Relaxed structures from a DFT study of these cases:
- Ru (P63/mmc)
- pseudomorphic Ru on bare ZrN(100)

They can include metastable forms and reference structures, such as a clean host or a free molecule. Learned potentials proposed many of the starting structures, and made any amorphous part.

Whole layers (N8RuZr8), relaxed in r2SCAN+rVV10 with the first 4 atoms held:
17
Lattice="2.693 -1.7953 0 1.7953 2.693 0 0 0 38.1" pbc="T T F"
Zr 0 0 2
N 2.244 0.449 2
N 0 0 4.289
Zr 2.244 0.449 4.289
Zr 0 0 6.58
N 2.244 0.449 6.587
N 0 0 8.869
Zr 2.244 0.449 8.874
N 2.244 0.449 11.142
Zr 0 0 11.176
Zr 2.244 0.449 13.417
N 0 0 13.481
Zr 0 0 15.754
N 2.244 0.449 15.774
N 0 0 17.871
Zr 2.244 0.449 18.197
Ru 0 0 19.853

Whole layers (N8RuZr8, net moment 0.9 μB), relaxed in r2SCAN+rVV10 with the first 4 atoms held:
17
Lattice="2.693 -1.7953 0 1.7953 2.693 0 0 0 38.1" pbc="T T F"
Zr 0 0 2
N 2.244 0.449 2
N 0 0 4.289
Zr 2.244 0.449 4.289
Zr 0 0 6.567
N 2.244 0.449 6.598
N 0 0 8.85
Zr 2.244 0.449 8.888
N 2.244 0.449 11.149
Zr 0 0 11.16
Zr 2.244 0.449 13.421
N 0 0 13.5
N 2.244 0.449 15.709
Zr 0 0 15.89
N 0 0 17.975
Zr 2.244 0.449 18.546
Ru 2.244 0.449 20.81

Whole layers (N8RuZr8, net moment 2.1 μB), relaxed in r2SCAN+rVV10 with the first 4 atoms held:
17
Lattice="2.693 -1.7953 0 1.7953 2.693 0 0 0 38.1" pbc="T T F"
Zr 0 0 2
N 2.244 0.449 2
N 0 0 4.289
Zr 2.244 0.449 4.289
Zr 0 0 6.591
N 2.244 0.449 6.58
N 0 0 8.872
Zr 2.244 0.449 8.871
Zr 0 0 11.165
N 2.244 0.449 11.161
N 0 0 13.448
Zr 2.244 0.449 13.449
Zr 0 0 15.743
N 2.244 0.449 15.803
N 0 0 17.945
Zr 2.244 0.449 18.189
Ru 1.347 -0.898 20.369

Whole layers (N8RuZr8), relaxed in PBEsol with the first 4 atoms held:
17
Lattice="2.693 -1.7953 0 1.7953 2.693 0 0 0 38.1" pbc="T T F"
Zr 0 0 2
N 2.244 0.449 2
N 0 0 4.289
Zr 2.244 0.449 4.289
Zr 0 0 6.56
N 2.244 0.449 6.563
N 0 0 8.827
Zr 2.244 0.449 8.835
Zr 0 0 11.109
N 2.244 0.449 11.092
Zr 2.244 0.449 13.349
N 0 0 13.393
Zr 0 0 15.651
N 2.244 0.449 15.678
N 0 0 17.77
Zr 2.244 0.449 18.025
Ru 0 0 19.712

Whole layers (N8RuZr8), relaxed in rev-vdW-DF2 with the first 4 atoms held:
17
Lattice="2.693 -1.7953 0 1.7953 2.693 0 0 0 38.1" pbc="T T F"
Zr 0 0 2
N 2.244 0.449 2
N 0 0 4.289
Zr 2.244 0.449 4.289
Zr 0 0 6.584
N 2.244 0.449 6.586
N 0 0 8.871
Zr 2.244 0.449 8.876
Zr 0 0 11.174
N 2.244 0.449 11.152
Zr 2.244 0.449 13.43
N 0 0 13.477
Zr 0 0 15.753
N 2.244 0.449 15.782
N 0 0 17.888
Zr 2.244 0.449 18.169
Ru 0 0 19.865

Whole layers (N8RuZr8), relaxed in RPBE with the first 4 atoms held:
17
Lattice="2.693 -1.7953 0 1.7953 2.693 0 0 0 38.1" pbc="T T F"
Zr 0 0 2
N 2.244 0.449 2
N 0 0 4.289
Zr 2.244 0.449 4.289
Zr 0 0 6.618
N 2.244 0.449 6.619
N 0 0 8.934
Zr 2.244 0.449 8.935
N 2.244 0.449 11.24
Zr 0 0 11.267
Zr 2.244 0.449 13.546
N 0 0 13.597
Zr 0 0 15.902
N 2.244 0.449 15.928
N 0 0 18.061
Zr 2.244 0.449 18.359
Ru 0 0 20.063

Whole layers (N8Ru2Zr8, net moment 2.3 μB), relaxed in r2SCAN+rVV10 with the first 4 atoms held:
18
Lattice="2.693 -1.7953 0 1.7953 2.693 0 0 0 38.1" pbc="T T F"
Zr 0 0 2
N 2.244 0.449 2
N 0 0 4.289
Zr 2.244 0.449 4.289
Zr 0 0 6.589
N 2.244 0.449 6.58
N 0 0 8.87
Zr 2.244 0.449 8.869
Zr 0 0 11.162
N 2.244 0.449 11.159
N 0 0 13.438
Zr 2.244 0.449 13.446
Zr 0 0 15.705
N 2.244 0.449 15.798
N 0 0 17.93
Zr 2.244 0.449 18.102
Ru 0 0 20.021
Ru 2.244 0.449 21.194

Whole layers (N8Ru2Zr8, net moment 1.9 μB), relaxed in r2SCAN+rVV10 with the first 4 atoms held:
18
Lattice="2.693 -1.7953 0 1.7953 2.693 0 0 0 38.1" pbc="T T F"
Zr 0 0 2
N 2.244 0.449 2
N 0 0 4.289
Zr 2.244 0.449 4.289
Zr 0 0 6.586
N 2.244 0.449 6.583
Zr 2.244 0.448 8.871
N 1.795 2.693 8.872
N 2.244 0.448 11.151
Zr 1.795 2.692 11.173
Zr 2.244 0.448 13.436
N 1.795 2.692 13.465
N 2.244 0.448 15.807
Zr 1.795 2.692 15.779
N 1.795 2.692 17.9
Zr 2.244 0.448 18.306
Ru 3.141 1.794 20.601
Ru 0.897 1.346 21.566

Whole layers (N8Ru2Zr8), relaxed in PBEsol with the first 4 atoms held:
18
Lattice="2.693 -1.7953 0 1.7953 2.693 0 0 0 38.1" pbc="T T F"
Zr 0 0 2
N 2.244 0.449 2
N 0 0 4.289
Zr 2.244 0.449 4.289
Zr 0 0 6.567
N 2.244 0.449 6.558
N 0 0 8.829
Zr 2.244 0.449 8.832
Zr 0 0 11.104
N 2.244 0.449 11.101
N 0 0 13.369
Zr 2.244 0.449 13.368
Zr 0 0 15.619
N 2.244 0.449 15.695
N 0 0 17.825
Zr 2.244 0.449 17.991
Ru 0 0 19.874
Ru 2.244 0.449 20.934

Whole layers (N8Ru2Zr8), relaxed in rev-vdW-DF2 with the first 4 atoms held:
18
Lattice="2.693 -1.7953 0 1.7953 2.693 0 0 0 38.1" pbc="T T F"
Zr 0 0 2
N 2.244 0.449 2
N 0 0 4.289
Zr 2.244 0.449 4.289
Zr 0 0 6.591
N 2.244 0.449 6.581
N 0 0 8.873
Zr 2.244 0.449 8.873
Zr 0 0 11.167
N 2.244 0.449 11.163
N 0 0 13.447
Zr 2.244 0.449 13.451
Zr 0 0 15.715
N 2.244 0.449 15.802
N 0 0 17.941
Zr 2.244 0.449 18.124
Ru 0 0 20.022
Ru 2.244 0.449 21.11

Whole layers (N8Ru2Zr8), relaxed in RPBE with the first 4 atoms held:
18
Lattice="2.693 -1.7953 0 1.7953 2.693 0 0 0 38.1" pbc="T T F"
Zr 0 0 2
N 2.244 0.449 2
N 0 0 4.289
Zr 2.244 0.449 4.289
Zr 0 0 6.626
N 2.244 0.449 6.614
N 0 0 8.934
Zr 2.244 0.449 8.932
Zr 0 0 11.255
N 2.244 0.449 11.254
N 0 0 13.56
Zr 2.244 0.449 13.572
Zr 0 0 15.856
N 2.244 0.449 15.954
N 0 0 18.119
Zr 2.244 0.449 18.305
Ru 0 0 20.23
Ru 2.244 0.449 21.358

Whole layers (N8Ru3Zr8, net moment 2.3 μB), relaxed in r2SCAN+rVV10 with the first 4 atoms held:
19
Lattice="2.693 -1.7953 0 1.7953 2.693 0 0 0 38.1" pbc="T T F"
Zr 0 0 2
N 2.244 0.449 2
N 0 0 4.289
Zr 2.244 0.449 4.289
Zr 2.693 -1.795 6.583
N 2.244 0.449 6.586
N 2.692 -1.795 8.872
Zr 2.244 0.449 8.872
N 2.243 0.449 11.146
Zr 2.692 -1.795 11.177
Zr 2.243 0.45 13.426
N 2.692 -1.794 13.47
Zr 2.692 -1.795 15.744
N 2.243 0.45 15.79
N 2.692 -1.795 17.894
Zr 2.243 0.45 18.175
Ru 0.003 -0.002 19.987
Ru 2.244 0.449 21.454
Ru 2.692 -1.794 22.547

Whole layers (N8Ru3Zr8), relaxed in PBEsol with the first 4 atoms held:
19
Lattice="2.693 -1.7953 0 1.7953 2.693 0 0 0 38.1" pbc="T T F"
Zr 0 0 2
N 2.244 0.449 2
N 0 0 4.289
Zr 2.244 0.449 4.289
Zr 0 0 6.565
N 2.244 0.449 6.56
N 0 0 8.831
Zr 2.244 0.449 8.833
Zr 0 0 11.11
N 2.244 0.449 11.098
N 0 0 13.38
Zr 2.244 0.448 13.362
Zr 0 0 15.642
N 2.244 0.448 15.698
N 0 0 17.795
Zr 2.244 0.449 18.01
Ru 0 0 19.843
Ru 2.244 0.448 21.344
Ru 1.795 2.693 22.367

Whole layers (N8Ru3Zr8), relaxed in rev-vdW-DF2 with the first 4 atoms held:
19
Lattice="2.693 -1.7953 0 1.7953 2.693 0 0 0 38.1" pbc="T T F"
Zr 0 0 2
N 2.244 0.449 2
N 0 0 4.289
Zr 2.244 0.449 4.289
Zr 0 0 6.588
N 2.244 0.449 6.584
N 0 0 8.874
Zr 2.245 0.449 8.873
Zr 0.001 0.001 11.173
N 2.245 0.449 11.158
Zr 2.245 0.45 13.442
N 0.001 0.001 13.46
Zr 0.001 0.001 15.738
N 2.246 0.45 15.8
N 0.002 0.002 17.908
Zr 2.246 0.451 18.146
Ru 0.002 0.002 19.986
Ru 2.246 0.451 21.507
Ru 0.002 0.003 22.549

Whole layers (N8Ru3Zr8, net moment 0.9 μB), relaxed in RPBE with the first 4 atoms held:
19
Lattice="2.693 -1.7953 0 1.7953 2.693 0 0 0 38.1" pbc="T T F"
Zr 0 0 2
N 2.244 0.449 2
N 0 0 4.289
Zr 2.244 0.449 4.289
Zr 0 0 6.624
N 2.244 0.449 6.616
N 0 0 8.937
Zr 2.244 0.449 8.933
N 2.244 0.449 11.248
Zr 0 0 11.264
N 0 0 13.577
Zr 2.244 0.449 13.561
Zr 0 0.001 15.883
N 2.245 0.449 15.951
N 0.001 0.001 18.083
Zr 2.245 0.449 18.332
Ru 0.001 0.001 20.19
Ru 2.245 0.45 21.724
Ru 0.001 0.001 22.804
